Relaxed structures from a DFT study of an interstitial O2 molecule in amorphous In-Ga-Zn oxide (In:Ga:Zn = 10:1:1)

They can include metastable forms and reference structures, such as a clean host or a free molecule. Learned potentials proposed many of the starting structures, and made any amorphous part.

A periodic cell (Ga6In60O107Zn6, charge -2), relaxed in HSE06:
179
Lattice="13.3139 0 0 0 13.3139 0 0 0 13.3139" pbc="T T T"
O 12.48 2.295 0.066
Zn 10.818 5.606 0.144
O 1.689 7.742 0.171
In 12.942 7.778 0.161
O 8.776 10.535 0.155
O 3.925 12.461 0.444
In 6.743 9.448 0.551
O 1.818 2.526 0.782
O 12.694 5.616 0.781
O 4.671 8.749 0.789
In 10.443 9.594 0.806
O 6.377 11.478 0.942
O 10.087 0.222 0.976
O 4.577 2.478 1.021
In 3.26 10.321 1.035
In 8.273 12.537 0.997
O 4.889 5.74 1.132
In 13.272 11.5 1.099
In 3.28 7.056 1.313
In 3.178 3.986 1.643
Ga 8.453 4.599 1.594
O 9.583 3.085 1.651
In 0.172 1.734 1.874
O 10.033 5.688 1.933
O 6.88 3.556 2.056
O 1.657 11.029 2.096
O 11.573 10.817 2.215
O 6.921 0.47 2.296
O 7.55 6.155 2.251
O 12.81 13.215 2.279
O 12.742 7.979 2.366
In 5.326 12.323 2.535
O 2.35 5.663 2.702
O 6.806 9.041 2.693
O 9.666 9.082 2.704
In 11.87 5.957 2.85
O 2.822 8.511 2.833
In 5.607 2.123 2.944
In 10.877 12.759 2.917
O 4.106 10.732 3.01
O 12.174 3.035 3.106
In 5.893 5.32 3.129
O 8.889 11.905 3.122
O 4.179 0.614 3.193
Ga 10.343 2.743 3.275
In 8.829 7.275 3.312
O 4.33 3.816 3.401
O 1.505 2.088 3.534
In 4.913 8.745 3.544
In 1.247 7.433 3.604
In 11.653 9.295 3.708
Ga 2.316 10.915 3.878
O 9.895 1.103 3.99
O 4.678 6.719 4.042
In 8.029 10.181 3.96
O 0.002 5.89 4.229
O 10.694 7.068 4.234
In 7.851 0.09 4.314
Ga 2.743 0.931 4.272
O 6.439 11.694 4.337
O 0.455 10.324 4.36
O 1.873 12.648 4.508
O 9.623 3.852 4.562
O 6.657 1.819 4.742
In 3.272 5.222 4.709
In 0.152 3.074 4.794
O 11.52 12.423 4.931
O 6.855 5.053 4.972
O 0.561 9.024 5.004
Zn 7.794 3.412 5.121
O 8.361 8.441 5.135
O 2.183 6.921 5.528
O 3.176 10.393 5.501
In 0.127 12.563 5.551
O 1.649 4.247 5.662
O 5.392 8.939 5.674
O 11.23 9.542 5.703
O 3.396 1.48 5.877
O 12.989 1.343 5.991
In 10.597 0.569 6.104
O 12.327 4.205 6.114
In 5.253 11.098 6.093
Ga 10.531 4.167 6.175
In 10.303 7.688 6.181
O 4.343 4.039 6.262
In 0.341 5.889 6.344
In 3.372 8.453 6.323
O 8.632 13.26 6.264
In 5.359 1.808 6.492
Zn 2.727 3.069 6.785
O 9.81 5.678 6.846
In 6.004 5.048 6.901
O 7.209 10.66 6.865
O 10.229 2.515 7.003
In 12.936 9.441 6.955
O 5.699 13.087 6.977
O 7.041 3.094 7.053
O 12.276 7.354 7.131
In 7.195 8.607 7.055
O 0.371 11.427 7.299
O 7.143 6.571 7.715
O 1.634 8.854 7.759
O 4.028 7.263 7.925
O 9.236 8.247 7.927
In 7.708 12.372 7.94
O 11.547 0.173 8.007
In 12.688 2.03 7.98
O 4.317 10.823 8.087
O 1.456 2.802 8.175
In 8.584 2.588 8.332
O 0.924 6.228 8.444
In 2.195 10.79 8.45
O 4.386 1.729 8.698
In 9.095 6.178 8.714
O 2.523 12.885 8.764
In 4.602 12.879 8.841
O 12.392 3.844 8.853
O 5.315 4.968 8.927
Ga 2.503 7.463 8.894
O 11.961 9.448 8.946
Zn 9.983 9.671 8.958
Zn 13.058 12.454 8.998
O 6.425 8.781 9.14
O 8.742 0.725 9.161
In 12.461 7.353 9.307
O 9.083 11.361 9.293
O 9.454 4.116 9.465
In 1.081 4.458 9.546
In 5.883 6.838 9.531
Zn 10.332 13.002 9.523
In 2.291 1.504 9.584
O 6.48 12.65 9.689
O 0.187 0.996 9.792
In 5.064 3.231 9.928
O 3.101 9.099 9.937
O 7.124 2.814 9.984
In 5.032 9.98 10.007
O 10.705 6.61 10.095
O 0.836 11.103 10.114
O 2.866 3.631 10.385
O 2.316 6.576 10.549
In 11.334 3.801 10.572
O 7.942 6.249 10.564
O 11.675 12.204 10.676
O 4.155 11.756 10.816
In 7.41 0.91 10.861
O 9.907 9.447 11.002
In 12.332 10.206 10.98
O 10.905 1.751 11.21
In 8.268 4.177 11.245
O 13.243 8.207 11.153
O 13.234 4.485 11.275
In 8.376 10.862 11.288
O 2.501 0.786 11.515
O 5.015 6.83 11.474
In 2.127 12.034 11.517
In 3.587 5.264 11.587
In 9.351 7.541 11.588
In 2.029 8.466 11.587
In 12.603 0.646 11.683
O 6.375 10.273 11.717
O 5.326 4.035 11.857
O 5.548 1.06 12.153
O 10.219 4.294 12.249
O 7.853 12.684 12.176
In 5.581 12.221 12.336
O 8.187 2.255 12.411
O 2.228 10.28 12.579
O 0.455 12.681 12.774
In 6.301 6.363 13.034
O 7.729 7.847 12.976
O 12.345 9.936 13.123
In 3.489 1.148 13.234
In 10.202 2.088 13.223
In 0.528 4.077 13.153
O 7.662 4.8 13.174
O 10.787 7.614 13.179
In 6.352 2.87 13.287
O 2.44 5.021 13.269

A periodic cell (Ga6In60O105Zn6), relaxed in r2SCAN:
177
Lattice="13.3139 0 0 0 13.3139 0 0 0 13.3139" pbc="T T T"
O 12.501 2.329 0.045
In 6.39 2.876 0.048
In 12.94 7.805 0.114
O 1.68 7.859 0.1
O 8.767 10.587 0.149
Zn 10.786 5.632 0.182
O 3.91 12.491 0.488
In 6.798 9.498 0.565
O 1.838 2.609 0.811
O 12.682 5.638 0.79
In 10.415 9.604 0.78
O 4.709 8.81 0.944
O 10.132 0.247 0.978
In 3.196 10.355 0.969
O 6.373 11.509 0.997
In 13.135 11.578 0.964
In 8.28 12.599 1.022
O 4.596 2.502 1.08
In 3.156 7.019 1.245
O 4.866 5.805 1.297
O 9.574 3.098 1.663
In 3.231 4.039 1.663
Ga 8.435 4.615 1.66
In 0.183 1.746 1.846
O 9.978 5.725 1.96
O 1.423 10.843 1.954
O 6.877 3.626 2.163
O 7.472 6.229 2.241
O 11.545 10.838 2.199
O 6.904 0.532 2.3
O 12.71 7.987 2.321
O 12.84 13.219 2.285
In 5.254 12.345 2.538
O 2.308 5.665 2.73
O 2.768 8.49 2.748
O 6.831 9.068 2.746
O 9.61 9.133 2.701
In 11.853 5.923 2.849
In 10.898 12.785 2.935
In 5.601 2.166 3.007
O 3.862 10.827 3.029
O 12.182 3.119 3.071
O 8.899 11.964 3.138
O 4.17 0.639 3.239
Ga 10.346 2.781 3.279
In 5.86 5.434 3.273
In 8.766 7.328 3.338
In 4.829 8.817 3.311
O 4.341 3.874 3.473
O 1.457 1.9 3.588
In 1.155 7.579 3.637
In 11.601 9.27 3.624
Ga 2.021 10.763 3.673
O 9.946 1.139 4.018
In 8.039 10.246 3.999
O 10.667 7.124 4.2
In 7.867 0.184 4.297
Ga 2.736 0.794 4.332
O 13.261 6 4.266
O 4.646 6.878 4.347
O 6.437 11.778 4.321
O 9.601 3.896 4.563
O 0.876 9.606 4.631
O 1.942 12.404 4.615
In 3.202 5.231 4.696
O 6.676 1.902 4.794
In 0.153 3.046 4.763
O 11.587 12.412 4.94
O 6.859 5.206 5.081
Zn 7.766 3.534 5.174
O 8.358 8.5 5.216
O 4.689 9.553 5.331
O 2.063 6.91 5.501
O 1.639 4.213 5.636
O 11.399 9.539 5.634
In 0.162 12.688 5.629
O 3.369 1.402 5.932
O 12.993 1.388 6.026
In 10.626 0.578 6.114
O 12.332 4.167 6.103
Ga 10.532 4.172 6.165
In 10.415 7.708 6.175
In 3.513 8.174 6.185
In 5.43 11.304 6.15
O 8.665 13.25 6.243
O 4.343 4.018 6.326
In 0.327 5.837 6.362
In 5.351 1.929 6.531
In 13.183 9.46 6.737
Zn 2.703 3.035 6.769
O 9.894 5.718 6.842
O 7.289 10.653 6.856
O 10.273 2.536 7.043
In 5.921 5.18 7.013
O 5.81 13.209 7.036
O 7.05 3.222 7.093
O 12.386 7.418 7.071
In 7.464 8.65 7.255
O 0.479 11.455 7.28
O 1.852 8.905 7.53
O 7.229 6.616 7.813
O 4.159 7.127 7.826
O 11.588 0.191 8.01
In 12.646 2.142 8.006
O 9.426 8.269 7.987
O 4.368 10.929 8.014
In 7.793 12.431 7.971
O 1.448 2.887 8.177
In 8.587 2.628 8.342
O 1.023 6.311 8.409
In 2.258 10.802 8.464
O 4.403 1.785 8.696
In 9.199 6.154 8.734
O 12.425 4.008 8.843
Ga 2.634 7.452 8.807
O 12.086 9.504 8.865
Zn 10.147 9.772 8.946
O 2.543 12.915 8.852
In 4.642 12.959 8.886
Zn 13.095 12.489 8.982
O 5.353 5.051 9.081
O 8.773 0.753 9.167
O 6.511 8.832 9.206
In 12.511 7.414 9.255
O 9.15 11.387 9.284
O 9.467 4.138 9.491
In 2.293 1.585 9.582
In 1.145 4.553 9.567
Zn 10.384 13.093 9.561
In 6.074 6.867 9.733
O 6.533 12.612 9.714
O 0.199 1.056 9.761
O 3.166 9.112 9.807
O 7.141 2.826 10.004
In 5.083 3.243 9.99
In 5.093 10.062 10.001
O 10.808 6.577 10.118
O 0.858 11.111 10.084
O 2.899 3.667 10.423
O 2.434 6.611 10.498
In 11.368 3.951 10.581
O 8.027 6.279 10.6
O 11.712 12.261 10.677
O 4.2 11.812 10.807
In 7.436 0.929 10.884
In 12.341 10.238 10.936
O 9.982 9.485 10.992
O 13.268 8.23 11.121
O 10.914 1.835 11.161
In 8.271 4.188 11.291
O 13.288 4.583 11.296
In 8.405 10.893 11.276
In 2.143 12.121 11.439
O 2.523 0.868 11.517
In 2.05 8.508 11.485
In 3.68 5.318 11.593
O 5.104 6.905 11.635
In 9.417 7.573 11.589
In 12.624 0.741 11.657
O 6.393 10.29 11.75
O 5.357 4.043 11.925
O 5.551 1.087 12.176
O 7.859 12.707 12.201
O 10.226 4.326 12.279
O 8.206 2.264 12.443
O 2.348 10.325 12.438
In 5.596 12.245 12.377
O 0.503 12.768 12.736
O 7.809 7.886 13.022
O 12.307 9.972 13.068
In 3.504 1.198 13.245
In 10.234 2.13 13.217
In 0.564 4.138 13.174
O 7.667 4.805 13.231
O 10.799 7.628 13.201
O 2.495 5.14 13.29
In 6.358 6.423 13.262
